Monoclinic Rb2Cu2Mn2Te3S from first principles

This crystal was modelled from RbCuMnTe2 (I-4m2; itself a constructed crystal) by replacing 25% of the Te by S in an ordered pattern.

Structure relaxed by HSE06 in the program VASP. Relaxed separately: r2SCAN (VASP).

Computing times, on virtual CPUs of a shared Intel Xeon server
Method | k-points | One run
HSE06 (VASP) | 2×2×2 | not given
r2SCAN (VASP) | 5×5×5 | not given
HLE17 (VASP) | 5×5×5 | not given
PBEsol+DMFT (w2dynamics) | 6×6×6 | 9.2 min on 16 CPUs
One run is the wall time to compute the 10-atom cell from scratch, at fixed geometry with those k-points, plus any analysis of its bands, orbitals and charges, which differs between methods. Semilocal runs correct the energies, forces and stresses of HSE06 (VASP) for a coarse k-mesh, and a single run's time leaves them out. DMFT's k-points and times are for primitive cells, which can have fewer atoms, and one run covers its bands and all the iterations of its loop.

Spin-orbit coupling is left out of the properties listed below, though the crystal holds Te. The formation energy's elemental references include antiferromagnetic fcc Mn and the S8 molecule. The HSE06 k-mesh is coarse, which can put its gap about 0.1 eV off. Bulk Rb2Cu2Mn2Te3S was computed with parallel spins. At its relaxed geometry under PBEsol, one antiparallel start ends about 245 meV per magnetic atom lower, so the moment, gap and stability given are not the ground state's.

data_Rb2Cu2Mn2Te3S
_symmetry_space_group_name_H-M 'C2'
_symmetry_Int_Tables_number 5
_cell_length_a 6.112
_cell_length_b 15.151
_cell_length_c 6.125
_cell_angle_alpha 90
_cell_angle_beta 90.2
_cell_angle_gamma 90
loop_
_atom_site_label
_atom_site_fract_x
_atom_site_fract_y
_atom_site_fract_z
Mn1 0.2377 0.745 0.2371
Cu1 0.259 0.2464 0.2413
Rb1 0 0.004 0
Rb2 0 0.5016 0.5
S1 0 0.6591 0
Te1 0 0.1412 0.5
Te2 0 0.855 0.5
Te3 0 0.3564 0

Property | Method and value
Band gap (eV) | HSE06 gives 1.83, r2SCAN gives 0.86
Formation energy (eV/atom) | HSE06 gives −0.842, r2SCAN gives −0.789
Spin moment per atom (μB) | HSE06 gives 1.00, r2SCAN gives 1.00
Volume per atom (Å³) | HSE06 gives 28.36, r2SCAN gives 27.61

In HSE06 the valence edge is mainly Te p and Cu d; the conduction edge is mainly Mn d. PBEsol in the program VASP disagrees on the band gap, giving 0.00 eV. Local-orbital LDA in the program SIESTA disagrees on the band gap, giving 0.22 eV. Dynamical mean-field theory (PBEsol+DMFT in w2dynamics; U = 6 eV and J = 0.76 eV on Mn d; a static U of 3 eV on S p and 2 eV on Te p) describes the paramagnet at 600 K. Such results depend on U and J, and a gap is typically 0.6 eV off. The paramagnet is an insulator, whose gap is set by a wide band with few states. It has a gap of about 1.6 eV and unscreened d moments of up to 4.7 μB.

At 0 K, the machine-learned potential PET-OMat-S finds no imaginary vibration in a supercell of 80 atoms. Its HSE06 energy of mixing from RbCuMnTe2 and RbCuMnS2 in the I-4m2 structure is +15 meV/atom.